Relaxed structures from a DFT study of these cases:
- tricarbonyl(trimethylenemethane)ruthenium adsorbed on a full inhibitor layer of (dimethylamino)trimethylsilane (bound by SiMe3(NMe2) + H* → SiC3H9* + C2H7N; 2.5 per nm²) on a disordered RuO2 layer on Ru(0001), with 3.8 OH per nm² (a model of ruthenium's native oxide)
- the reaction Ru(tmm)(CO)3 → Ru(tmm)(CO)2* + CO (Ru(tmm)(CO)3 = tricarbonyl(trimethylenemethane)ruthenium) at a full inhibitor layer of (dimethylamino)trimethylsilane (bound by SiMe3(NMe2) + H* → SiC3H9* + C2H7N; 2.5 per nm²) on a disordered RuO2 layer on Ru(0001), with 3.8 OH per nm² (a model of ruthenium's native oxide)
- the reaction O-H* + Ru(tmm)(CO)3 → O-Ru(CO)3(tmm·H)* (Ru(tmm)(CO)3 = tricarbonyl(trimethylenemethane)ruthenium) at a full inhibitor layer of (dimethylamino)trimethylsilane (bound by SiMe3(NMe2) + H* → SiC3H9* + C2H7N; 2.5 per nm²) on a disordered RuO2 layer on Ru(0001), with 3.8 OH per nm² (a model of ruthenium's native oxide)
- tricarbonyl(trimethylenemethane)ruthenium adsorbed on a full inhibitor layer of (dimethylamino)trimethylsilane (bound by SiMe3(NMe2) + H* → SiC3H9* + C2H7N; 2.5 per nm²), less one molecule per cell, on a disordered RuO2 layer on Ru(0001), with 3.8 OH per nm² (a model of ruthenium's native oxide)
- the reaction Ru(tmm)(CO)3 → Ru(tmm)(CO)2* + CO (Ru(tmm)(CO)3 = tricarbonyl(trimethylenemethane)ruthenium) at a full inhibitor layer of (dimethylamino)trimethylsilane (bound by SiMe3(NMe2) + H* → SiC3H9* + C2H7N; 2.5 per nm²), less one molecule per cell, on a disordered RuO2 layer on Ru(0001), with 3.8 OH per nm² (a model of ruthenium's native oxide)
- the reaction O-H* + Ru(tmm)(CO)3 → O-Ru(CO)3(tmm·H)* (Ru(tmm)(CO)3 = tricarbonyl(trimethylenemethane)ruthenium) at a full inhibitor layer of (dimethylamino)trimethylsilane (bound by SiMe3(NMe2) + H* → SiC3H9* + C2H7N; 2.5 per nm²), less one molecule per cell, on a disordered RuO2 layer on Ru(0001), with 3.8 OH per nm² (a model of ruthenium's native oxide)

They can include metastable forms and reference structures, such as a clean host or a free molecule. Learned potentials proposed many of the starting structures, and made any amorphous part.

A slab (C19H44O38Ru92Si4, net moment 3.5 μB), relaxed in r2SCAN+rVV10 with the first 25 atoms held:
197
Lattice="13.485 0 0 -6.7425 11.6784 0 0 0 30" pbc="T T F"
Ru 1.348 0.779 6
Ru 4.045 0.779 6
Ru 6.742 0.779 6
Ru 9.439 0.779 6
Ru 12.136 0.779 6
Ru 0 3.114 6
Ru 2.697 3.114 6
Ru 5.394 3.114 6
Ru 8.091 3.114 6
Ru 10.788 3.114 6
Ru -1.349 5.45 6
Ru 1.348 5.45 6
Ru 4.045 5.45 6
Ru 6.742 5.45 6
Ru 9.439 5.45 6
Ru -2.697 7.786 6
Ru 0 7.786 6
Ru 2.697 7.786 6
Ru 5.394 7.786 6
Ru 8.091 7.786 6
Ru -4.046 10.121 6
Ru -1.349 10.121 6
Ru 1.348 10.121 6
Ru 4.045 10.121 6
Ru 6.742 10.121 6
Ru 5.387 1.561 8.032
Ru 1.338 3.899 8.028
Ru 4.035 3.903 8.044
Ru 9.43 3.878 8.013
Ru -2.679 6.226 8.018
Ru -0.015 6.244 8.033
Ru 8.071 6.237 8.05
Ru -4.043 8.544 8.031
Ru -1.342 8.57 8.048
Ru 1.356 8.568 8.038
Ru 6.742 8.561 8.018
Ru -5.376 10.916 8.041
Ru -2.699 10.888 8.039
Ru 0.003 1.539 8.062
Ru 8.097 1.545 8.068
Ru 10.782 1.544 8.074
Ru 2.669 1.566 8.073
Ru -1.358 3.894 8.056
Ru 6.742 3.881 8.062
Ru 2.731 6.237 8.057
Ru 5.409 6.207 8.076
Ru 4.073 8.588 8.07
Ru 0.003 10.893 8.06
Ru 2.714 10.888 8.104
Ru 5.394 10.912 8.071
Ru 9.441 5.421 10.024
Ru 1.349 5.525 10.034
Ru 6.68 0.755 10.118
Ru 4.035 0.875 10.106
Ru 5.378 3.09 10.111
Ru 8.093 3.056 10.112
Ru 10.742 3.094 10.056
Ru -0.032 3.186 10.075
Ru 2.609 3.172 10.139
Ru 6.775 5.361 10.147
Ru -2.686 7.742 10.077
Ru -0.009 7.795 10.112
Ru 2.774 7.79 10.109
Ru 8.169 7.782 10.114
Ru -4.004 10.069 10.094
Ru 6.823 10.258 10.074
Ru 1.305 0.83 10.202
Ru 12.162 0.81 10.182
Ru 9.431 0.852 10.201
Ru -1.3 5.443 10.161
Ru 4.103 5.452 10.164
Ru 5.426 7.69 10.15
Ru 1.252 10.028 10.155
Ru -1.299 10.115 10.155
Ru 4.254 10.046 10.285
O 2.613 10.771 11.391
O -0.577 4.28 11.755
O -2.675 9.9 11.78
O 8.863 2.185 11.94
O 9.524 5.102 11.934
O 3.985 1.306 11.981
O 1.214 6.08 12.013
O 6.563 0.581 12.052
O 2.247 3.459 12.111
O 5.689 7.359 12.056
O 8.482 7.672 12.101
O 2.989 7.95 12.085
O 1.273 0.978 12.243
O 11.869 1.079 12.205
Ru 6.821 8.904 12.245
O 5.068 9.921 12.225
O 6.89 4.812 12.279
Ru -3.927 11.487 12.313
Ru 4.117 3.25 12.379
Ru 6.493 11.334 12.402
Ru 6.842 2.481 12.482
O 4.167 5.273 12.457
Ru -2.966 8.06 12.611
Ru -2.138 5.513 12.692
Ru -0.241 7.492 12.661
Ru 1.707 9.389 12.687
Ru -0.787 10.466 12.812
O -5.405 10.246 12.91
Ru 0.853 4.54 13.153
Ru 8.279 5.89 13.21
O 11.015 3.681 13.285
Ru 2.679 6.452 13.282
Ru 5.824 5.998 13.501
O 5.354 2.795 13.591
O -1.399 8.707 13.576
Ru 12.042 2.076 13.821
Ru 9.325 2.805 13.75
O -0.538 5.836 13.774
O -3.375 6.561 13.793
O 1.31 7.838 13.827
O 0.772 10.569 13.835
O -2.479 11.224 13.813
O 0.108 2.981 13.968
H 7.752 0.784 14.117
O 7.672 1.755 14.229
O 8.474 4.318 14.282
O 7.161 7.111 14.264
O 12.78 0.257 14.405
O 4.309 7.007 14.425
H 3.96 9.683 14.461
O 2.179 4.958 14.663
O 10.523 1.974 14.916
H 1.567 0.41 14.976
O 5.948 4.887 15.08
H 3.083 11.083 15.135
H 2.657 1.787 15.153
H 4.252 6.683 15.335
C 3.841 10.324 15.343
H 6.822 8.992 15.385
Si -2.808 11.381 15.445
C 2.422 0.788 15.537
H -3.811 9.108 15.593
Si 5.499 11.089 15.747
H 5.499 1.554 15.759
H 6.304 0.013 16.063
H -0.731 5.012 16.062
H -2.13 9.112 16.12
C 6.751 9.778 16.139
C 5.376 0.568 16.21
C -3.065 9.676 16.158
H 3.483 9.693 16.162
Si 1.754 5.08 16.294
H 9.112 5.372 16.317
H 1.024 7.42 16.314
H -5.746 10.221 16.261
H 8.366 6.975 16.358
H -0.078 3.41 16.461
H 2.104 0.899 16.578
C 0.026 4.48 16.641
Si 6.601 5.19 16.584
H 2.758 7.398 16.591
H 3.912 3.934 16.666
C 8.306 5.961 16.752
C 1.828 6.872 16.812
H 7.302 2.848 16.898
H 5.461 7.361 16.948
H 11.452 1.403 17.056
H 6.486 9.302 17.087
H 1.322 9.852 17.057
C 12.179 0.601 17.184
C 2.96 3.983 17.198
H -3.401 9.714 17.198
H 5.235 0.694 17.286
H -0.321 1.053 17.328
H 2.562 2.969 17.254
C 6.698 3.553 17.474
C 5.48 6.403 17.473
H 9.252 0.259 17.59
H 4.455 6.058 17.607
H 5.728 3.091 17.655
H -0.175 4.658 17.703
H 8.482 6.018 17.833
H 1.668 6.942 17.892
C 0.726 9.996 17.951
H 11.931 0.062 18.102
H -0.127 9.337 18.061
H 3.15 4.323 18.218
H 7.186 3.707 18.442
C 8.625 0.367 18.468
H 5.881 6.614 18.469
C 0.668 11.298 18.536
O 4.591 9.145 18.875
H 8.686 1.317 18.984
C 3.579 9.541 19.239
Ru 1.916 10.256 19.832
C -0.031 11.373 19.78
H -0.899 10.742 19.928
H 6.727 0.626 20.332
C 1.277 8.67 20.69
O 0.867 7.712 21.16
C 2.617 11.137 21.382
O 9.755 0.012 22.301

A slab (C19H44O38Ru92Si4, net moment 2.1 μB), relaxed in r2SCAN+rVV10 with the first 25 atoms held:
197
Lattice="13.485 0 0 -6.7425 11.6784 0 0 0 30" pbc="T T F"
Ru 1.348 0.779 6
Ru 4.045 0.779 6
Ru 6.742 0.779 6
Ru 9.439 0.779 6
Ru 12.136 0.779 6
Ru 0 3.114 6
Ru 2.697 3.114 6
Ru 5.394 3.114 6
Ru 8.091 3.114 6
Ru 10.788 3.114 6
Ru -1.349 5.45 6
Ru 1.348 5.45 6
Ru 4.045 5.45 6
Ru 6.742 5.45 6
Ru 9.439 5.45 6
Ru -2.697 7.786 6
Ru 0 7.786 6
Ru 2.697 7.786 6
Ru 5.394 7.786 6
Ru 8.091 7.786 6
Ru -4.046 10.121 6
Ru -1.349 10.121 6
Ru 1.348 10.121 6
Ru 4.045 10.121 6
Ru 6.742 10.121 6
Ru 5.386 1.562 8.032
Ru 1.339 3.898 8.028
Ru 4.034 3.902 8.046
Ru 9.43 3.878 8.015
Ru -2.678 6.226 8.02
Ru -0.014 6.244 8.031
Ru -4.043 8.543 8.033
Ru -1.344 8.569 8.047
Ru 1.356 8.568 8.035
Ru 6.742 8.561 8.019
Ru -5.376 10.917 8.04
Ru -2.701 10.889 8.039
Ru 0.004 1.537 8.063
Ru 8.097 1.546 8.067
Ru 10.782 1.544 8.074
Ru 2.667 1.567 8.075
Ru -1.358 3.894 8.056
Ru 6.742 3.88 8.062
Ru 2.731 6.237 8.055
Ru 5.409 6.207 8.076
Ru 8.071 6.237 8.05
Ru 4.072 8.588 8.07
Ru 0.002 10.894 8.058
Ru 2.714 10.888 8.103
Ru 5.394 10.912 8.071
Ru 9.438 5.421 10.024
Ru 1.35 5.525 10.032
Ru 6.679 0.755 10.115
Ru 4.034 0.874 10.106
Ru 5.374 3.092 10.113
Ru 8.096 3.058 10.113
Ru 10.743 3.094 10.057
Ru -0.029 3.184 10.074
Ru 2.609 3.173 10.145
Ru 6.773 5.359 10.146
Ru -2.686 7.739 10.083
Ru 5.425 7.691 10.149
Ru -0.008 7.797 10.108
Ru 2.772 7.79 10.107
Ru 8.165 7.781 10.116
Ru -4.002 10.065 10.097
Ru 6.824 10.257 10.074
Ru 1.303 0.832 10.21
Ru 12.161 0.81 10.182
Ru 9.43 0.852 10.199
Ru -1.297 5.439 10.16
Ru 4.101 5.452 10.163
Ru 1.252 10.029 10.152
Ru -1.3 10.121 10.151
Ru 4.255 10.047 10.282
O 2.615 10.773 11.386
O -0.566 4.265 11.754
O -2.7 9.897 11.779
O 8.85 2.18 11.94
O 9.505 5.099 11.933
O 6.557 0.582 12.045
O 3.985 1.301 11.984
O 1.214 6.079 12.01
O 2.248 3.462 12.123
O 5.686 7.365 12.059
O 8.462 7.666 12.108
O 2.994 7.949 12.081
O 11.865 1.079 12.207
Ru 6.816 8.912 12.247
O 5.067 9.929 12.225
O 1.274 0.989 12.251
O 6.88 4.814 12.278
Ru -3.928 11.491 12.323
Ru 4.118 3.245 12.388
Ru 6.496 11.339 12.399
Ru 6.835 2.47 12.492
O 4.16 5.272 12.463
Ru -0.242 7.496 12.64
Ru -2.99 8.059 12.615
Ru -2.152 5.503 12.682
Ru 1.708 9.392 12.677
Ru -0.798 10.459 12.793
O -5.407 10.248 12.916
Ru 0.849 4.548 13.162
Ru 8.265 5.883 13.217
O 11.003 3.671 13.26
Ru 2.671 6.46 13.283
Ru 5.814 6.003 13.495
O 5.345 2.768 13.602
O -1.404 8.702 13.554
O -0.55 5.847 13.749
Ru 12.048 2.084 13.817
Ru 9.32 2.796 13.754
O -3.381 6.545 13.788
O 1.302 7.843 13.816
O 0.764 10.573 13.81
O -2.471 11.217 13.825
O 0.101 3.006 14.008
H 7.749 0.765 14.119
O 7.667 1.736 14.242
O 8.462 4.305 14.282
O 7.163 7.089 14.292
O 12.812 0.27 14.404
O 4.304 7.023 14.42
H 3.904 9.714 14.48
O 2.129 5.021 14.7
O 10.543 1.997 14.925
O 5.891 4.858 15.034
H 3.091 11.224 14.97
H 1.689 0.486 15.177
H -4.129 8.979 15.247
H 4.244 6.7 15.331
C 3.775 10.438 15.295
H 6.676 8.943 15.39
H 2.968 1.669 15.474
Si -2.811 11.089 15.457
Si 5.466 11.116 15.724
C 2.599 0.677 15.754
H -2.489 8.669 15.839
C -3.335 9.355 15.901
H 5.861 0.833 15.992
H -0.856 5.462 16.074
C 6.625 9.733 16.141
H 3.311 9.916 16.136
H -0.461 10.793 16.137
Si 1.627 5.227 16.304
H 1.105 7.629 16.338
H 7.632 10.121 16.294
C -1.238 11.536 16.334
H -0.392 3.775 16.371
H 9.003 5.146 16.433
H 8.317 6.776 16.436
C -0.164 4.814 16.611
Si 6.484 5.064 16.576
H 2.837 7.455 16.583
H 2.321 0.708 16.812
H 7.163 2.732 16.761
C 8.203 5.767 16.832
C 1.869 7.009 16.812
H 3.641 3.885 16.857
H -3.722 9.312 16.924
H 5.408 7.254 17.033
H 11.573 1.474 17.077
H 6.304 9.276 17.081
C 12.249 0.624 17.168
H 7.784 0.518 17.349
H -0.217 1.011 17.268
H 5.488 2.881 17.293
H 2.153 3.043 17.278
C 6.468 3.36 17.323
C 2.649 4.015 17.287
H -1.397 11.581 17.415
H 9.61 0.544 17.543
C 5.372 6.263 17.494
H 4.332 5.952 17.571
H -0.337 4.948 17.685
H 8.334 5.823 17.919
H 1.735 7.075 17.896
C 8.636 0.511 18.014
H 12.014 0.086 18.09
H 2.761 4.323 18.33
H 6.804 3.39 18.362
O -0.487 8.948 18.432
H 5.744 6.393 18.514
O 4.188 9.064 18.804
C 0.364 9.573 18.875
C 3.245 9.63 19.127
H 6.331 0.851 19.315
C 8.489 1.042 19.332
Ru 1.732 10.664 19.653
H 10.606 0.893 19.778
C 7.214 0.818 19.94
C 9.609 0.844 20.198
H 7.076 1.095 20.978
H 9.517 1.118 21.241
C 1.568 9.97 21.427
O 1.47 9.593 22.503

A slab (C12H38O35Ru91Si4, net moment 2.3 μB), relaxed in r2SCAN+rVV10 with the first 25 atoms held:
180
Lattice="13.485 0 0 -6.7425 11.6784 0 0 0 27.5" pbc="T T F"
Ru 1.348 0.779 6
Ru 4.045 0.779 6
Ru 6.742 0.779 6
Ru 9.439 0.779 6
Ru 12.136 0.779 6
Ru 0 3.114 6
Ru 2.697 3.114 6
Ru 5.394 3.114 6
Ru 8.091 3.114 6
Ru 10.788 3.114 6
Ru -1.349 5.45 6
Ru 1.348 5.45 6
Ru 4.045 5.45 6
Ru 6.742 5.45 6
Ru 9.439 5.45 6
Ru -2.697 7.786 6
Ru 0 7.786 6
Ru 2.697 7.786 6
Ru 5.394 7.786 6
Ru 8.091 7.786 6
Ru -4.046 10.121 6
Ru -1.349 10.121 6
Ru 1.348 10.121 6
Ru 4.045 10.121 6
Ru 6.742 10.121 6
Ru 5.386 1.562 8.032
Ru 1.339 3.899 8.027
Ru 4.034 3.903 8.045
Ru 9.431 3.878 8.014
Ru -2.679 6.226 8.02
Ru -0.014 6.244 8.031
Ru -4.043 8.544 8.034
Ru -1.345 8.569 8.047
Ru 1.357 8.569 8.036
Ru 6.742 8.561 8.019
Ru -5.376 10.917 8.041
Ru -2.701 10.889 8.039
Ru 0.005 1.537 8.063
Ru 8.097 1.546 8.066
Ru 10.782 1.545 8.074
Ru 2.668 1.567 8.075
Ru -1.358 3.894 8.055
Ru 6.741 3.881 8.062
Ru 2.732 6.237 8.056
Ru 5.409 6.207 8.076
Ru 8.071 6.237 8.05
Ru 4.072 8.588 8.07
Ru 0.002 10.894 8.058
Ru 2.714 10.889 8.103
Ru 5.394 10.912 8.071
Ru 9.437 5.421 10.024
Ru 1.35 5.525 10.031
Ru 6.679 0.755 10.114
Ru 4.034 0.874 10.106
Ru 5.373 3.092 10.112
Ru 8.097 3.059 10.112
Ru 10.744 3.095 10.057
Ru -0.028 3.184 10.073
Ru 2.609 3.174 10.143
Ru 6.773 5.359 10.146
Ru -2.686 7.738 10.084
Ru -0.008 7.798 10.107
Ru 2.773 7.789 10.109
Ru 8.166 7.78 10.116
Ru -4.002 10.065 10.099
Ru 6.824 10.259 10.074
Ru 1.305 0.831 10.211
Ru 12.162 0.81 10.182
Ru 9.43 0.852 10.197
Ru -1.297 5.439 10.158
Ru 4.101 5.452 10.163
Ru 5.425 7.69 10.151
Ru 1.253 10.029 10.153
Ru -1.3 10.122 10.151
Ru 4.256 10.047 10.282
O 2.617 10.773 11.385
O -0.565 4.268 11.75
O -2.703 9.897 11.782
O 8.845 2.176 11.934
O 9.501 5.102 11.932
O 6.555 0.583 12.042
O 3.984 1.302 11.984
O 1.215 6.08 12.009
O 2.247 3.463 12.121
O 5.687 7.365 12.062
O 8.46 7.663 12.11
O 2.998 7.946 12.084
O 11.867 1.076 12.206
Ru 6.817 8.912 12.245
O 5.069 9.929 12.22
O 1.276 0.988 12.255
O 6.878 4.814 12.279
Ru -3.925 11.493 12.331
Ru 4.117 3.246 12.387
Ru 6.5 11.338 12.403
Ru 6.83 2.473 12.488
O 4.16 5.272 12.465
Ru -0.241 7.498 12.638
Ru -2.992 8.059 12.616
Ru -2.153 5.504 12.678
Ru 1.713 9.392 12.678
Ru -0.799 10.457 12.789
O -5.406 10.246 12.92
O 11.001 3.665 13.238
Ru 0.848 4.548 13.159
Ru 8.264 5.883 13.22
Ru 2.67 6.457 13.285
Ru 5.813 6.001 13.498
O 5.343 2.77 13.602
O -1.404 8.701 13.555
Ru 9.316 2.798 13.741
O -0.552 5.847 13.747
Ru 12.046 2.084 13.812
O -3.379 6.544 13.789
O 1.302 7.843 13.815
O 0.763 10.574 13.803
O -2.455 11.22 13.833
O 0.1 3.005 14.002
H 7.743 0.772 14.118
O 7.663 1.743 14.235
O 8.465 4.307 14.282
O 7.162 7.083 14.3
O 12.803 0.273 14.416
O 4.302 7.013 14.43
H 3.922 9.663 14.377
O 2.123 5.015 14.703
H 3.086 11.177 14.827
O 10.534 2.001 14.911
O 5.888 4.849 15.035
H 1.746 0.512 15.209
H -4.174 9.025 15.219
C 3.753 10.388 15.182
H 4.239 6.672 15.333
H 6.7 8.963 15.406
H 3.041 1.676 15.514
Si -2.776 11.078 15.47
Si 5.405 11.098 15.7
C 2.658 0.688 15.787
H -2.551 8.634 15.808
C -3.367 9.355 15.882
H 5.971 0.723 16.018
H -0.882 5.395 16.046
H 3.251 9.872 16.006
C 6.592 9.748 16.156
H -0.443 10.669 16.165
Si 1.606 5.212 16.302
H 1.063 7.61 16.304
H 7.578 10.171 16.349
H -0.386 3.723 16.378
H 8.32 6.728 16.431
C -1.186 11.449 16.355
H 8.999 5.095 16.459
C -0.18 4.771 16.6
Si 6.48 5.025 16.579
H 2.789 7.446 16.583
H 2.381 0.714 16.845
H 7.171 2.689 16.77
C 8.198 5.726 16.844
C 1.819 7 16.804
H 3.631 3.893 16.878
H -3.761 9.31 16.902
H 11.273 1.342 17.06
H 5.442 7.223 17.052
H 6.256 9.274 17.083
C 12.031 0.567 17.167
H 5.479 2.827 17.235
H -0.487 1.05 17.335
H 2.148 3.042 17.295
C 6.453 3.311 17.31
C 2.634 4.019 17.3
H -1.343 11.51 17.435
C 5.373 6.23 17.505
H 4.325 5.939 17.557
H -0.366 4.92 17.67
H 8.323 5.799 17.93
H 1.663 7.082 17.884
H 5.055 11.664 18.063
H 2.737 4.336 18.34
H 6.744 3.334 18.363
H 5.73 6.333 18.534

A slab (C19H44O38Ru92Si4, net moment 1.9 μB), relaxed in r2SCAN+rVV10 with the first 25 atoms held:
197
Lattice="13.485 0 0 -6.7425 11.6784 0 0 0 30" pbc="T T F"
Ru 1.348 0.779 6
Ru 4.045 0.779 6
Ru 6.742 0.779 6
Ru 9.439 0.779 6
Ru 12.136 0.779 6
Ru 0 3.114 6
Ru 2.697 3.114 6
Ru 5.394 3.114 6
Ru 8.091 3.114 6
Ru 10.788 3.114 6
Ru -1.349 5.45 6
Ru 1.348 5.45 6
Ru 4.045 5.45 6
Ru 6.742 5.45 6
Ru 9.439 5.45 6
Ru -2.697 7.786 6
Ru 0 7.786 6
Ru 2.697 7.786 6
Ru 5.394 7.786 6
Ru 8.091 7.786 6
Ru -4.046 10.121 6
Ru -1.349 10.121 6
Ru 1.348 10.121 6
Ru 4.045 10.121 6
Ru 6.742 10.121 6
Ru 5.391 1.56 8.035
Ru 1.346 3.891 8.038
Ru 6.734 3.894 8.017
Ru 9.438 3.891 8.012
Ru -2.677 6.22 8.032
Ru -0.018 6.237 8.034
Ru -4.041 8.545 8.032
Ru -1.339 8.57 8.041
Ru 1.358 8.567 8.027
Ru 6.744 8.56 8.018
Ru -5.376 10.917 8.037
Ru -2.701 10.889 8.043
Ru 0.003 1.541 8.069
Ru 8.098 1.538 8.058
Ru 10.779 1.541 8.076
Ru 2.674 1.573 8.085
Ru -1.354 3.893 8.063
Ru 4.027 3.9 8.055
Ru 2.731 6.232 8.051
Ru 5.41 6.211 8.073
Ru 8.08 6.233 8.058
Ru 4.075 8.59 8.063
Ru -0.001 10.892 8.058
Ru 2.717 10.887 8.092
Ru 5.393 10.914 8.074
Ru 1.348 5.517 10.031
Ru 6.691 0.746 10.122
Ru 4.045 0.877 10.118
Ru 8.119 3.046 10.079
Ru 5.413 3.09 10.094
Ru 10.741 3.093 10.065
Ru -0.031 3.179 10.088
Ru 6.78 5.357 10.134
Ru 9.445 5.422 10.055
Ru -2.683 7.743 10.078
Ru 5.428 7.694 10.138
Ru 0.001 7.794 10.097
Ru 2.772 7.782 10.095
Ru 8.17 7.777 10.117
Ru 1.256 10.028 10.137
Ru -4.009 10.065 10.098
Ru 6.827 10.26 10.068
Ru 1.305 0.831 10.207
Ru 12.167 0.806 10.192
Ru 9.415 0.87 10.221
Ru 2.623 3.176 10.19
Ru -1.305 5.435 10.196
Ru 4.106 5.445 10.162
Ru -1.3 10.109 10.162
Ru 4.248 10.047 10.277
O 2.612 10.769 11.382
O 8.785 2.308 11.779
O -0.622 4.196 11.812
O -2.714 9.892 11.766
O 4.005 1.296 12.003
O 9.513 5.068 11.975
O 1.194 6.034 11.998
O 5.71 7.345 12.036
O 6.619 0.652 12.078
O 8.46 7.644 12.113
O 2.984 7.901 12.06
O 1.274 0.985 12.243
O 11.891 1.134 12.223
O 2.265 3.436 12.16
Ru 6.82 8.907 12.241
O 5.065 9.923 12.22
O 6.898 4.804 12.283
Ru -3.93 11.489 12.32
Ru 6.879 2.588 12.351
Ru 4.146 3.212 12.424
Ru 6.488 11.346 12.378
O 4.154 5.25 12.458
Ru -0.26 7.466 12.601
Ru -2.981 8.046 12.598
Ru 1.697 9.363 12.631
Ru -2.16 5.448 12.731
Ru -0.779 10.504 12.791
O -5.415 10.255 12.899
Ru 0.842 4.533 13.184
Ru 8.26 5.875 13.247
Ru 2.639 6.436 13.276
Ru 5.782 6.013 13.472
O -1.386 8.712 13.508
O 5.506 2.774 13.585
O 11.009 3.745 13.687
O -0.541 5.854 13.752
O -3.387 6.557 13.796
O 1.277 7.826 13.773
O 0.773 10.52 13.78
O -2.467 11.217 13.825
Ru 12.105 2.061 13.887
O 0.172 2.942 14.062
O 4.274 7.092 14.339
O 7.159 7.071 14.308
O 12.865 0.223 14.39
O 8.488 4.452 14.569
H 3.989 9.565 14.703
O 2.055 5.055 14.777
O 5.698 4.895 15.035
O 10.75 1.845 15.085
H 3.193 11.102 15.109
H 1.773 0.569 15.234
Ru 9.858 3.543 15.292
H 4.214 6.857 15.275
H 6.878 8.931 15.381
H -3.945 9.01 15.407
H 3.049 1.763 15.464
C 3.908 10.355 15.459
Si -2.715 11.187 15.469
Si 5.606 11.076 15.745
C 2.695 0.777 15.784
H 6.001 0.934 15.781
H -1.163 5.335 15.791
H -2.278 8.814 15.943
C -3.158 9.457 16.021
C 6.827 9.731 16.121
H -0.345 10.922 16.119
C 5.636 0.017 16.25
H 0.45 7.698 16.213
H 2.195 7.782 16.219
H -5.663 10.162 16.225
Si 1.32 5.395 16.263
H -0.583 3.78 16.434
H 3.507 9.898 16.37
C -0.459 4.864 16.473
Si 5.88 5.164 16.64
H 7.888 6.599 16.636
C 1.347 7.234 16.629
H 2.447 0.836 16.849
H 4.544 3.109 16.852
H 8.013 1.868 17.03
H 5.234 7.535 16.971
H -0.073 1.148 17.08
O 9.967 3.477 17.085
H 8.329 4.963 17.141
H 3.751 6.569 17.097
H 6.572 9.275 17.083
H -3.504 9.434 17.058
C 12.475 0.591 17.182
H 9.407 0.793 17.202
H 11.66 1.313 17.22
H 6.229 2.799 17.185
C 7.563 5.729 17.212
H 5.506 0.206 17.319
C 4.819 6.579 17.306
H 2.05 3.337 17.397
C 5.418 3.504 17.369
H -0.714 5.193 17.487
C 2.184 4.406 17.585
C 8.52 1.181 17.701
H 3.243 4.598 17.696
H 1.34 7.381 17.714
H 7.845 0.34 17.889
H 12.526 0.049 18.131
H 7.479 6.035 18.261
H 5.206 3.515 18.441
H 4.91 6.566 18.397
H 1.703 4.631 18.541
O -3.108 6.561 18.753
H 7.421 3.401 18.878
C 10.308 5.432 18.878
C 8.838 1.788 19.027
C -1.255 3.247 19.115
Ru 10.32 3.524 19.151
H 10.561 0.541 19.262
O -0.163 2.995 19.319
C 8.173 2.949 19.507
C 9.962 1.316 19.722
H 8.019 3.071 20.573
H 10.006 1.362 20.803
C 10.436 3.769 20.989
O 10.487 3.944 22.12
